Relaxed point defects in RbTiWO5F (Ima2)

Each is one defect in a periodic cell, named by the atoms that it adds and removes. Nearby atoms may have rearranged, and its site needn't be the most stable one. Unless it was free, the lattice is the bulk crystal's, which may come from another functional.

Ti in place of one O atom (F8O39Rb8Ti9W8, charge +4), loosely relaxed in r2SCAN:
72
Lattice="7.2438 0 -7.3702 7.2438 0 7.3702 7.2438 -10.1456 0" pbc="T T T"
W 10.838 -4.993 -6.714
F 12.775 -8.33 -6.526
F 9.057 -1.721 -6.469
O 11.313 -6.362 -5.201
O 10.415 -3.857 -5.172
Ti 12.595 -7.434 -4.765
Ti 9.054 -2.75 -4.647
Ti 16.295 -9.939 -4.496
O 11.487 -8.923 -4.251
O 7.788 -1.278 -4.156
O 10.318 -1.275 -4.152
O 14.747 -8.942 -4.035
Rb 9.055 -6.241 -3.236
W 10.838 -10.116 -3.009
F 12.744 -6.901 -2.868
O 5.428 -0.74 -2.924
Rb 12.674 -3.826 -2.798
F 9.053 -3.359 -2.787
W 7.112 -0.092 -2.609
W 10.996 -0.091 -2.607
O 11.397 -8.854 -1.607
O 3.146 -1.14 -1.521
O 14.089 -8.887 -1.435
O 18.507 -8.884 -1.435
O 7.747 -1.276 -1.41
O 10.359 -1.273 -1.405
Ti 12.584 -7.61 -1.016
Ti 9.053 -2.671 -0.929
O 6.785 -6.346 -0.503
O 11.325 -6.347 -0.502
O 14.004 -6.302 -0.523
O 7.681 -3.808 -0.487
O 10.427 -3.806 -0.487
O 3.158 -3.706 -0.521
O 14.956 -3.707 -0.522
Rb 9.055 -8.349 -0.095
W 14.515 -4.994 0.654
F 12.578 -8.332 0.845
O 9.055 -5.661 0.845
O 16.299 -5.691 0.781
O 5.434 -4.44 0.845
O 12.678 -4.44 0.844
Rb 16.302 -8.827 0.858
W 7.226 -5.079 0.869
W 10.883 -5.078 0.868
F 9.051 -1.877 0.873
Rb 5.393 -1.391 1.042
Rb 12.715 -1.393 1.041
O 6.818 -6.358 2.185
O 11.293 -6.356 2.184
O 14.044 -6.361 2.169
O 14.939 -3.859 2.197
O 7.693 -3.815 2.221
O 10.414 -3.813 2.22
Ti 12.76 -7.431 2.604
Ti 9.052 -2.652 2.69
O 13.863 -8.923 3.121
O 7.747 -1.235 3.149
O 10.356 -1.234 3.146
O 10.596 -8.94 3.342
W 14.516 -10.115 4.364
O 16.297 -9.389 4.41
F 12.609 -6.899 4.501
Rb 9.053 -6.398 4.454
O 5.435 -0.738 4.452
Rb 12.687 -3.827 4.572
F 9.054 -3.182 4.573
O 13.955 -8.853 5.765
O 7.722 -1.14 5.849
Ti 12.768 -7.608 6.354
Ti 9.057 -2.274 6.363
O 11.35 -6.3 6.847

Ti in place of one O atom (F8O39Rb8Ti9W8, charge +6), loosely relaxed in r2SCAN:
72
Lattice="7.2438 0 -7.3702 7.2438 0 7.3702 7.2438 -10.1456 0" pbc="T T T"
F 12.56 -8.26 -6.538
W 10.769 -4.926 -6.549
F 8.911 -1.838 -6.527
O 11.46 -6.163 -5.202
O 10.495 -3.69 -5.203
Ti 12.438 -7.575 -4.69
Ti 8.983 -2.607 -4.639
O 13.932 -8.979 -4.339
O 10.284 -1.207 -4.241
O 11.223 -8.767 -4.138
O 7.678 -1.424 -3.913
W 14.288 -10.078 -3.012
W 17.955 -10.056 -3.035
Rb 9.156 -6.392 -3.007
F 12.792 -6.919 -2.865
O 16.197 -9.529 -2.848
Rb 12.659 -3.672 -2.782
F 9.091 -3.325 -2.759
O 5.366 -0.626 -2.767
W 10.719 -10.041 -2.699
Rb 16.349 -6.36 -2.675
O 18.432 -8.793 -1.553
O 10.482 -1.273 -1.6
O 14.048 -8.966 -1.503
O 11.329 -8.843 -1.462
O 3.038 -1.176 -1.452
Ti 12.84 -7.619 -1.026
Ti 9.402 -2.503 -0.976
O 7.564 -1.685 -0.809
O 6.862 -6.402 -0.708
O 11.457 -6.353 -0.543
O 14.112 -6.359 -0.489
O 10.564 -3.877 -0.535
O 14.99 -3.834 -0.515
O 3.223 -3.696 -0.525
O 8.245 -3.792 0.411
W 7.311 -5.493 0.712
Ti 6.957 -2.576 0.665
F 12.811 -8.299 0.826
O 9.123 -6.019 0.751
O 16.396 -5.659 0.826
W 10.876 -5.234 0.78
W 14.411 -5.032 0.819
O 5.832 -4.173 0.777
F 9.749 -1.68 0.825
Rb 12.625 -1.241 0.811
Rb 4.548 -0.687 0.821
Rb 8.82 -8.91 0.914
Rb 16.149 -8.915 0.85
O 12.708 -4.43 0.878
O 11.449 -6.355 2.148
O 6.874 -6.387 2.176
O 14.125 -6.376 2.164
O 10.325 -3.95 2.152
O 15.012 -3.873 2.206
O 7.547 -1.983 2.278
Ti 9.394 -2.468 2.61
Ti 12.821 -7.569 2.663
O 11.313 -8.861 3.105
O 14.039 -8.961 3.188
O 10.498 -1.255 3.247
Rb 12.565 -3.739 4.309
F 9.102 -3.267 4.44
O 16.197 -9.531 4.501
F 12.691 -6.93 4.514
O 5.374 -0.611 4.472
W 14.271 -10.017 4.706
O 7.673 -1.398 5.564
O 13.931 -8.942 6.057
Ti 12.392 -7.607 6.341
Ti 8.988 -2.556 6.296
O 11.464 -6.166 6.879

Ti in place of one O atom (F8O39Rb8Ti9W8, charge -2), loosely relaxed in r2SCAN:
72
Lattice="7.2438 0 -7.3702 7.2438 0 7.3702 7.2438 -10.1456 0" pbc="T T T"
F 12.813 -8.384 -6.663
W 10.905 -5.166 -6.483
F 9.057 -1.683 -6.392
O 11.396 -6.479 -5.324
O 10.381 -3.935 -5.071
Ti 12.911 -7.835 -4.729
Ti 9.054 -2.68 -4.604
Ti 16.298 -9.916 -4.436
O 14.5 -8.856 -4.421
O 11.543 -8.989 -4.306
O 7.723 -1.321 -4.125
O 10.384 -1.321 -4.122
Rb 9.053 -6.458 -3.261
Rb 12.699 -3.659 -3.053
F 12.757 -6.853 -2.973
W 3.677 -0.061 -2.851
F 9.054 -3.318 -2.728
O 5.447 -0.625 -2.742
W 14.677 -10.134 -2.634
W 17.919 -10.134 -2.632
O 11.31 -8.694 -1.683
O 14.098 -8.693 -1.54
O 18.497 -8.692 -1.54
O 3.134 -1.128 -1.42
O 7.757 -1.205 -1.267
O 10.351 -1.204 -1.264
Ti 12.68 -7.549 -1.12
Ti 9.054 -2.537 -0.883
O 13.979 -6.158 -0.625
O 6.774 -6.255 -0.534
O 11.334 -6.255 -0.535
O 3.159 -3.667 -0.361
O 7.661 -3.74 -0.414
O 10.447 -3.74 -0.415
O 14.951 -3.666 -0.362
Rb 9.053 -8.409 -0.035
F 12.54 -8.384 0.707
Rb 5.361 -1.42 0.669
Rb 12.748 -1.417 0.669
O 16.299 -5.764 0.812
O 9.055 -5.695 0.845
W 14.451 -5.165 0.886
W 7.225 -5.072 0.853
W 10.888 -5.071 0.852
O 5.424 -4.377 0.959
O 12.686 -4.376 0.958
F 9.053 -1.809 0.97
Rb 16.296 -8.996 1.088
O 13.957 -6.479 2.045
O 6.81 -6.351 2.152
O 11.299 -6.351 2.15
O 14.971 -3.934 2.299
O 7.726 -3.844 2.28
O 10.383 -3.843 2.279
Ti 12.443 -7.833 2.64
Ti 9.055 -2.62 2.765
O 10.855 -8.857 2.95
O 13.809 -8.988 3.065
O 7.686 -1.324 3.224
O 10.423 -1.324 3.222
Rb 12.656 -3.658 4.316
O 16.298 -9.452 4.369
F 12.594 -6.852 4.397
Rb 9.052 -6.37 4.47
W 7.188 -0.062 4.52
F 9.054 -3.264 4.645
O 5.417 -0.626 4.629
O 14.041 -8.694 5.687
O 7.731 -1.128 5.951
Ti 12.672 -7.549 6.249
Ti 9.056 -2.535 6.509
O 11.373 -6.158 6.745

Ti in place of one O atom (F8O39Rb8Ti9W8, charge +5, atomic moments summing to 0.8 μB), loosely relaxed in r2SCAN:
72
Lattice="7.2438 0 -7.3702 7.2438 0 7.3702 7.2438 -10.1456 0" pbc="T T T"
W 10.836 -4.974 -6.745
F 12.743 -8.306 -6.633
F 9.056 -1.533 -6.31
O 11.224 -6.444 -5.312
O 10.401 -3.96 -5.106
Ti 12.54 -7.454 -4.853
Ti 9.054 -0.047 -4.691
Ti 9.056 -2.919 -4.493
O 11.584 -9.016 -4.291
O 14.862 -9.11 -4.067
O 7.78 -1.418 -4.036
O 10.332 -1.416 -4.038
Rb 9.051 -6.297 -3.197
W 10.809 -10.09 -2.998
F 12.679 -6.858 -2.963
Rb 12.703 -3.859 -2.79
O 5.386 -0.803 -2.795
F 9.056 -3.443 -2.65
W 7.045 -0.141 -2.641
W 11.063 -0.14 -2.641
O 11.355 -8.77 -1.675
O 14.033 -8.844 -1.579
O 18.565 -8.842 -1.579
O 3.112 -1.018 -1.455
O 7.775 -1.176 -1.362
O 10.335 -1.175 -1.362
Ti 12.565 -7.527 -1.099
Ti 9.055 -2.605 -0.825
O 13.983 -6.197 -0.63
O 6.793 -6.276 -0.545
O 11.318 -6.277 -0.545
O 7.669 -3.716 -0.386
O 10.442 -3.716 -0.387
O 3.171 -3.569 -0.417
O 14.936 -3.567 -0.416
Rb 9.055 -8.307 -0.066
W 14.508 -4.97 0.626
F 12.61 -8.307 0.737
O 16.297 -5.653 0.659
Rb 16.3 -8.739 0.757
O 9.054 -5.641 0.844
W 7.22 -5.069 0.896
W 10.88 -5.072 0.894
O 5.428 -4.445 0.897
O 12.679 -4.444 0.897
F 9.055 -1.859 0.98
Rb 5.513 -1.399 0.992
Rb 12.594 -1.399 0.99
O 6.806 -6.42 2.135
O 11.304 -6.42 2.136
O 14.129 -6.442 2.058
O 14.953 -3.959 2.264
O 7.707 -3.871 2.304
O 10.403 -3.87 2.304
Ti 12.814 -7.453 2.516
Ti 9.056 -2.699 2.788
O 13.767 -9.016 3.079
O 7.737 -1.282 3.229
O 10.372 -1.281 3.229
O 10.488 -9.108 3.304
O 16.298 -9.342 4.31
Rb 9.053 -6.501 4.336
W 14.543 -10.09 4.371
F 12.676 -6.858 4.406
Rb 12.65 -3.861 4.579
O 5.478 -0.802 4.576
F 9.055 -3.132 4.692
O 13.999 -8.769 5.695
O 7.753 -1.018 5.915
Ti 12.79 -7.525 6.271
Ti 9.054 -2.178 6.457
O 11.371 -6.196 6.74

Ti in place of one W atom (F8O40Rb8Ti9W7, charge -2), loosely relaxed in r2SCAN:
72
Lattice="7.2438 0 -7.3702 7.2438 0 7.3702 7.2438 -10.1456 0" pbc="T T T"
F 12.667 -8.356 -6.476
W 10.865 -5.074 -6.547
F 9.063 -1.788 -6.48
O 11.352 -6.304 -5.139
O 10.379 -3.838 -5.136
Ti 12.764 -7.507 -4.669
Ti 8.967 -2.643 -4.675
O 11.278 -8.82 -4.163
O 14.008 -8.812 -4.18
O 7.734 -1.321 -4.186
O 10.455 -1.314 -4.166
Rb 9.1 -6.515 -3.227
Rb 12.629 -3.623 -3.234
W 10.917 -10.139 -2.96
Ti 7.248 -0.002 -2.981
W 10.812 -0.005 -2.959
O 5.391 -0.653 -2.85
O 16.341 -9.485 -2.837
F 12.658 -6.859 -2.782
F 9.072 -3.288 -2.786
O 3.176 -1.277 -1.455
O 11.295 -8.909 -1.439
O 14.026 -8.887 -1.431
O 18.562 -8.877 -1.442
O 7.698 -1.27 -1.444
O 10.431 -1.242 -1.446
Ti 12.708 -7.816 -1.023
Ti 9.021 -2.337 -1.025
O 11.312 -6.358 -0.452
O 13.986 -6.356 -0.462
O 6.786 -6.338 -0.456
O 7.741 -3.784 -0.459
O 10.418 -3.783 -0.451
O 14.945 -3.8 -0.454
Rb 9.029 -8.805 0.495
Rb 16.293 -8.818 0.455
Rb 5.436 -1.331 0.455
Rb 12.702 -1.333 0.485
W 7.234 -5.056 0.741
W 10.865 -5.073 0.727
W 14.491 -5.088 0.738
F 12.677 -8.369 0.905
O 16.285 -5.76 0.862
O 9.057 -5.718 0.904
O 5.446 -4.377 0.866
O 12.674 -4.419 0.901
F 9.05 -1.776 0.901
O 6.788 -6.29 2.238
O 14.039 -6.34 2.234
O 14.943 -3.858 2.243
O 7.693 -3.806 2.241
O 11.327 -6.327 2.253
O 10.405 -3.816 2.256
Ti 12.673 -7.452 2.685
Ti 9.058 -2.695 2.681
O 11.363 -8.86 3.225
O 14.041 -8.845 3.246
O 7.689 -1.289 3.24
O 10.354 -1.269 3.218
Rb 9.048 -6.512 4.167
Rb 12.682 -3.635 4.176
W 7.247 0.001 4.452
O 16.287 -9.505 4.602
F 12.683 -6.848 4.585
F 9.049 -3.298 4.583
O 5.441 -0.628 4.602
O 7.707 -1.268 5.942
O 14.025 -8.881 5.953
Ti 12.645 -7.761 6.365
Ti 9.089 -2.391 6.363
O 11.358 -6.335 6.928
O 10.381 -3.798 6.932

W in place of one F atom (F7O40Rb8Ti8W9, charge +3), loosely relaxed in r2SCAN:
72
Lattice="7.2438 0 -7.3702 7.2438 0 7.3702 7.2438 -10.1456 0" pbc="T T T"
F 12.815 -8.312 -6.649
W 10.915 -5.088 -6.498
F 8.983 -1.707 -6.368
O 11.358 -6.403 -5.216
O 10.322 -3.866 -5.208
Ti 12.657 -7.728 -4.777
Ti 8.875 -2.715 -4.607
O 11.394 -9.03 -4.399
O 14.062 -8.92 -4.203
O 7.682 -1.355 -4.11
O 10.411 -1.383 -4.142
F 12.715 -6.977 -2.955
Rb 8.81 -6.497 -3.033
W 3.71 -0.132 -3.002
W 10.96 -0.088 -3.03
W 14.573 -10.135 -2.884
Rb 11.87 -4.266 -2.933
O 5.45 -0.695 -2.933
O 16.321 -9.556 -2.828
F 8.927 -3.332 -2.741
O 11.262 -8.819 -1.698
O 18.574 -8.807 -1.564
O 13.974 -8.971 -1.501
O 10.414 -1.228 -1.46
O 7.669 -1.329 -1.441
O 3.279 -1.123 -1.409
Ti 12.594 -7.767 -1.137
Ti 9.11 -2.259 -0.856
O 14.863 -3.825 -0.792
O 6.875 -5.992 -0.714
O 14.03 -6.39 -0.649
O 11.329 -6.323 -0.627
O 3.357 -3.755 -0.53
O 10.284 -3.804 -0.545
Rb 16.316 -8.67 0.583
W 14.487 -5.168 0.598
W 10.88 -5.067 0.629
Rb 9.162 -8.828 0.661
F 12.534 -8.364 0.748
O 16.344 -5.667 0.672
O 12.669 -4.455 0.719
O 9.078 -5.767 0.849
W 7.248 -5.197 0.823
O 7.952 -3.403 0.818
Rb 12.696 -1.325 0.813
Rb 5.57 -1.362 0.909
F 9.34 -1.385 0.911
O 5.498 -4.411 0.994
O 14.025 -6.402 2.006
O 14.927 -3.841 2.042
O 6.838 -6.382 2.131
O 11.307 -6.342 2.116
O 10.444 -3.81 2.129
Ti 9.071 -2.706 2.43
Ti 12.601 -7.483 2.516
O 14.03 -8.943 2.989
O 11.321 -8.922 3.12
O 10.318 -1.476 3.319
O 7.565 -1.502 3.372
O 8.034 -4.036 3.531
O 16.324 -9.53 4.322
Rb 9.098 -6.612 4.321
Rb 12.549 -3.779 4.343
W 14.54 -9.927 4.383
F 12.721 -6.87 4.405
O 5.464 -0.609 4.567
W 7.663 -2.856 4.889
O 14.11 -8.754 5.735
O 7.75 -1.237 5.884
Ti 12.55 -7.632 6.231
Ti 9.437 -2.397 6.632
O 11.441 -6.286 6.846

W in place of one F atom (F7O40Rb8Ti8W9, charge -1), loosely relaxed in r2SCAN:
72
Lattice="7.2438 0 -7.3702 7.2438 0 7.3702 7.2438 -10.1456 0" pbc="T T T"
F 12.639 -8.354 -6.542
W 11.031 -4.912 -6.538
F 8.914 -1.816 -6.488
O 11.327 -6.329 -5.126
O 10.302 -3.869 -5.103
Ti 12.64 -7.499 -4.739
Ti 8.888 -2.617 -4.697
O 11.36 -8.87 -4.206
O 14.042 -8.912 -4.202
O 10.41 -1.324 -4.204
O 7.69 -1.337 -4.121
Rb 8.947 -6.459 -3.128
W 10.827 -0.075 -2.951
W 10.856 -10.073 -2.902
W 14.399 -10.094 -2.854
F 12.694 -6.867 -2.858
O 5.431 -0.69 -2.858
O 16.304 -9.576 -2.82
Rb 11.93 -3.756 -2.824
F 8.962 -3.312 -2.788
O 11.355 -8.896 -1.508
O 14.007 -8.937 -1.481
O 18.533 -8.817 -1.524
O 7.702 -1.282 -1.456
O 10.439 -1.284 -1.491
O 3.202 -1.211 -1.495
Ti 12.592 -7.539 -0.999
O 15.021 -4.018 -0.866
Ti 9.024 -2.406 -0.929
O 11.327 -6.336 -0.557
O 14.068 -6.459 -0.548
O 6.826 -6.255 -0.466
O 10.342 -3.824 -0.508
O 3.293 -3.659 -0.396
O 7.715 -3.698 -0.23
Rb 9.054 -8.91 0.398
Rb 16.295 -8.756 0.495
O 12.776 -4.389 0.64
W 14.634 -5.196 0.728
Rb 5.554 -1.294 0.7
F 12.623 -8.389 0.822
O 16.384 -5.7 0.781
W 7.388 -5.16 0.84
W 11.016 -4.915 0.847
O 9.137 -5.728 0.924
F 9.049 -1.731 0.883
Rb 12.696 -1.316 1
O 5.531 -4.351 1.076
O 14.068 -6.377 2.056
O 11.445 -6.277 2.124
O 14.879 -3.812 2.055
O 6.822 -6.439 2.188
O 10.563 -3.727 2.162
O 7.815 -4.059 2.627
Ti 12.699 -7.62 2.655
Ti 9.117 -2.529 2.889
O 11.316 -8.876 3.171
O 14.026 -8.794 3.187
O 7.696 -1.234 3.238
O 10.475 -1.234 3.189
Rb 9.225 -6.985 3.745
W 14.484 -10.139 4.526
O 16.305 -9.429 4.53
F 12.647 -6.792 4.501
O 5.427 -0.591 4.54
W 8.027 -4.013 4.569
Rb 12.481 -3.77 4.56
O 14.013 -8.754 5.863
O 7.704 -1.159 5.914
Ti 12.592 -7.679 6.312
Ti 9.125 -2.422 6.281
O 11.443 -6.218 6.935

W in place of one F atom (F7O40Rb8Ti8W9, charge +4, atomic moments summing to 0.9 μB), loosely relaxed in r2SCAN:
72
Lattice="7.2438 0 -7.3702 7.2438 0 7.3702 7.2438 -10.1456 0" pbc="T T T"
F 12.818 -8.29 -6.65
W 10.917 -5.075 -6.509
F 9.038 -1.676 -6.361
O 11.359 -6.392 -5.247
O 10.309 -3.87 -5.218
Ti 12.692 -7.704 -4.783
Ti 8.87 -2.714 -4.621
O 11.39 -9.017 -4.409
O 14.055 -8.904 -4.207
O 10.415 -1.39 -4.133
O 7.684 -1.339 -4.131
W 3.728 -0.111 -3.053
F 12.689 -6.977 -2.961
Rb 8.835 -6.518 -2.99
O 5.451 -0.693 -2.955
W 10.967 -0.109 -3.017
W 14.587 -10.138 -2.893
Rb 11.836 -4.283 -2.945
O 16.326 -9.556 -2.836
F 8.918 -3.324 -2.752
O 11.263 -8.832 -1.72
O 18.575 -8.821 -1.565
O 13.97 -8.97 -1.511
O 7.673 -1.323 -1.459
O 10.418 -1.24 -1.466
O 3.305 -1.121 -1.423
Ti 12.598 -7.781 -1.146
Ti 9.107 -2.271 -0.881
O 14.852 -3.833 -0.805
O 14.007 -6.39 -0.653
O 6.874 -5.999 -0.713
O 11.301 -6.342 -0.634
O 10.271 -3.821 -0.555
O 3.335 -3.736 -0.528
Rb 16.333 -8.68 0.597
W 14.47 -5.227 0.647
W 10.876 -5.084 0.611
Rb 9.15 -8.824 0.682
F 12.538 -8.361 0.745
O 16.322 -5.666 0.666
O 12.662 -4.475 0.714
W 7.248 -5.196 0.815
O 7.947 -3.403 0.827
O 9.068 -5.767 0.866
F 9.324 -1.39 0.887
Rb 5.59 -1.336 0.917
Rb 12.718 -1.345 0.855
O 5.49 -4.408 0.974
O 14.026 -6.404 2.017
O 14.918 -3.813 2.005
O 11.315 -6.345 2.112
O 10.438 -3.795 2.105
O 6.824 -6.346 2.155
Ti 9.081 -2.698 2.394
Ti 12.552 -7.531 2.532
O 14.028 -8.954 2.997
O 11.323 -8.929 3.119
O 10.323 -1.462 3.28
O 7.603 -1.526 3.412
O 8.156 -3.985 3.594
O 16.323 -9.541 4.336
W 14.545 -9.92 4.402
F 12.715 -6.887 4.4
Rb 9.104 -6.599 4.399
Rb 12.533 -3.795 4.363
O 5.472 -0.625 4.557
W 7.616 -2.861 4.941
O 14.108 -8.759 5.742
O 7.737 -1.243 5.928
Ti 12.531 -7.626 6.232
Ti 9.464 -2.335 6.637
O 11.421 -6.275 6.819

W in place of one O atom (F8O39Rb8Ti8W9, charge +2), loosely relaxed in r2SCAN:
72
Lattice="7.2438 0 -7.3702 7.2438 0 7.3702 7.2438 -10.1456 0" pbc="T T T"
F 12.784 -8.339 -6.564
W 10.814 -5.23 -6.617
F 8.99 -1.804 -6.563
O 11.385 -6.362 -5.3
O 10.453 -3.802 -5.216
Ti 12.847 -7.66 -4.709
Ti 9.161 -2.658 -4.741
O 11.441 -8.869 -4.268
O 14.324 -8.777 -4.341
O 10.212 -1.137 -4.288
W 16.006 -9.797 -4.187
O 7.642 -1.303 -4.224
Rb 9.217 -6.279 -3.158
W 10.954 -10.064 -2.899
F 12.717 -6.878 -2.867
F 9.109 -3.316 -2.865
O 5.394 -0.693 -2.891
Rb 12.771 -3.764 -2.789
Rb 5.485 -3.805 -2.736
W 10.968 -0.017 -2.584
W 7.261 -0.177 -2.518
O 11.292 -8.803 -1.608
O 10.392 -1.334 -1.505
O 3.1 -1.169 -1.545
O 13.953 -8.901 -1.385
O 18.527 -8.909 -1.345
O 7.795 -1.31 -1.244
Ti 12.745 -7.585 -1.008
Ti 9.146 -2.752 -0.965
O 7.749 -3.892 -0.581
O 14.904 -3.751 -0.563
O 6.826 -6.362 -0.49
O 11.282 -6.364 -0.477
O 13.997 -6.311 -0.496
O 10.49 -3.843 -0.476
Rb 9.018 -8.499 0.013
W 14.418 -4.907 0.736
O 5.403 -4.364 0.741
O 16.284 -5.711 0.77
F 9.195 -1.87 0.817
F 12.552 -8.308 0.855
O 9.026 -5.711 0.901
W 10.783 -5.236 0.89
W 7.132 -4.944 0.9
O 12.657 -4.444 0.895
Rb 16.272 -8.937 1.003
Rb 12.678 -1.372 1.032
Rb 5.338 -1.31 1.07
O 7.692 -3.718 2.125
O 11.32 -6.369 2.242
O 14.138 -6.369 2.182
O 6.759 -6.237 2.194
O 10.421 -3.818 2.22
O 14.962 -3.839 2.17
Ti 12.868 -7.467 2.622
Ti 9.212 -2.54 2.653
O 13.833 -8.931 3.112
O 7.707 -1.226 3.05
O 10.365 -1.198 3.135
O 10.467 -8.839 3.435
O 16.263 -9.413 4.391
O 5.365 -0.691 4.373
W 7.344 -0.061 4.401
F 12.637 -6.88 4.491
F 9.032 -3.231 4.499
Rb 9.172 -6.248 4.602
O 13.954 -8.866 5.735
O 7.67 -1.229 5.769
Ti 12.86 -7.578 6.345
Ti 9.176 -2.482 6.343
O 11.341 -6.284 6.741
O 10.371 -3.748 6.84

W in place of one O atom (F8O39Rb8Ti8W9, charge +4), loosely relaxed in r2SCAN:
72
Lattice="7.2438 0 -7.3702 7.2438 0 7.3702 7.2438 -10.1456 0" pbc="T T T"
W 10.665 -5.059 -6.725
F 9.033 -1.855 -6.607
F 12.899 -8.286 -6.436
O 10.335 -3.842 -5.26
O 11.251 -6.316 -5.169
Ti 8.944 -2.715 -4.78
Ti 12.564 -7.347 -4.738
O 7.792 -1.138 -4.354
O 10.315 -1.301 -4.311
O 11.5 -8.892 -4.234
W 16.541 -9.912 -4.115
O 15.054 -8.768 -3.903
Rb 8.937 -6.232 -3.165
W 10.923 -10.118 -2.997
O 5.504 -0.729 -3.022
F 8.993 -3.299 -2.893
F 12.708 -6.93 -2.827
Rb 12.565 -3.765 -2.84
W 7.202 -0.107 -2.584
W 18.449 -10.117 -2.385
O 11.413 -8.962 -1.558
O 3.19 -1.267 -1.607
O 10.489 -1.363 -1.478
O 14.079 -8.926 -1.404
O 7.765 -1.315 -1.43
O 18.482 -8.876 -1.114
Ti 12.578 -7.648 -0.962
Ti 9.146 -2.742 -1.005
O 10.397 -3.935 -0.58
O 14.901 -3.785 -0.587
O 11.267 -6.449 -0.464
O 13.97 -6.378 -0.523
O 6.829 -6.326 -0.478
O 7.697 -3.812 -0.523
Rb 9.004 -8.532 0.044
W 14.333 -4.988 0.63
O 16.217 -5.745 0.768
O 12.594 -4.455 0.763
O 5.361 -4.373 0.798
F 9.135 -1.873 0.776
Rb 16.219 -8.787 0.926
F 12.551 -8.364 0.891
O 8.983 -5.695 0.886
W 10.72 -5.207 0.897
W 7.084 -4.917 0.894
Rb 12.742 -1.376 1.043
Rb 5.362 -1.308 1.053
O 10.413 -3.803 2.146
O 14.842 -3.848 2.148
O 11.242 -6.372 2.227
O 13.941 -6.353 2.155
O 6.743 -6.227 2.23
O 7.678 -3.713 2.16
Ti 9.136 -2.545 2.615
Ti 12.722 -7.488 2.68
O 13.959 -8.867 3.135
O 7.792 -1.182 3.077
O 10.406 -1.228 3.098
O 11.022 -8.886 3.432
W 14.581 -10.108 4.358
O 16.36 -9.422 4.438
O 5.508 -0.767 4.371
Rb 8.934 -6.182 4.534
F 9.036 -3.21 4.46
F 12.629 -6.887 4.558
Rb 12.637 -3.812 4.621
O 13.924 -8.888 5.755
O 7.749 -1.177 5.803
Ti 9.064 -2.36 6.262
Ti 12.847 -7.548 6.436
O 10.331 -3.833 6.74
O 11.369 -6.343 6.904

W in place of one O atom (F8O39Rb8Ti8W9, charge +6), loosely relaxed in r2SCAN:
72
Lattice="7.2438 0 -7.3702 7.2438 0 7.3702 7.2438 -10.1456 0" pbc="T T T"
W 10.854 -5.012 -6.76
F 12.744 -8.308 -6.573
F 9.053 -1.779 -6.462
O 11.231 -6.399 -5.26
O 10.427 -3.85 -5.18
Ti 12.522 -7.448 -4.805
Ti 9.053 -2.831 -4.7
W 16.284 -9.837 -4.425
O 11.562 -8.994 -4.261
O 7.808 -1.177 -4.18
O 10.287 -1.169 -4.174
O 14.789 -8.867 -4.025
Rb 9.059 -6.181 -3.161
W 10.81 -10.097 -2.973
F 12.675 -6.896 -2.911
F 9.057 -3.297 -2.804
O 5.415 -0.817 -2.83
Rb 12.698 -3.892 -2.746
W 7.049 -0.162 -2.537
W 11.057 -0.159 -2.538
O 11.391 -8.856 -1.64
O 14.061 -8.904 -1.481
O 18.538 -8.904 -1.479
O 3.118 -1.113 -1.523
O 7.73 -1.298 -1.382
O 10.374 -1.291 -1.38
Ti 12.532 -7.532 -1.036
Ti 9.056 -2.767 -0.901
O 13.997 -6.28 -0.599
O 6.814 -6.345 -0.512
O 11.298 -6.344 -0.513
O 7.687 -3.849 -0.484
O 10.427 -3.846 -0.481
O 3.168 -3.691 -0.53
O 14.943 -3.693 -0.529
Rb 9.056 -8.314 -0.146
W 14.504 -5.014 0.612
O 16.301 -5.659 0.719
F 12.612 -8.308 0.797
Rb 16.302 -8.767 0.902
O 9.056 -5.676 0.897
O 5.432 -4.466 0.851
O 12.681 -4.469 0.853
F 9.055 -1.896 0.87
W 7.239 -5.078 0.956
W 10.875 -5.078 0.957
Rb 5.43 -1.406 1.03
Rb 12.678 -1.407 1.027
O 14.129 -6.402 2.112
O 6.788 -6.39 2.182
O 11.323 -6.394 2.181
O 14.926 -3.856 2.192
O 7.704 -3.819 2.235
O 10.409 -3.819 2.237
Ti 12.834 -7.447 2.566
Ti 9.057 -2.574 2.711
O 13.781 -9 3.111
O 7.731 -1.247 3.161
O 10.377 -1.245 3.159
O 10.531 -8.863 3.365
W 14.541 -10.101 4.398
O 16.296 -9.362 4.352
F 12.679 -6.897 4.459
Rb 9.056 -6.242 4.512
O 5.445 -0.818 4.545
Rb 12.663 -3.894 4.625
F 9.054 -3.17 4.575
O 13.964 -8.858 5.732
O 7.744 -1.116 5.847
Ti 12.824 -7.533 6.333
Ti 9.055 -2.293 6.372
O 11.36 -6.278 6.77
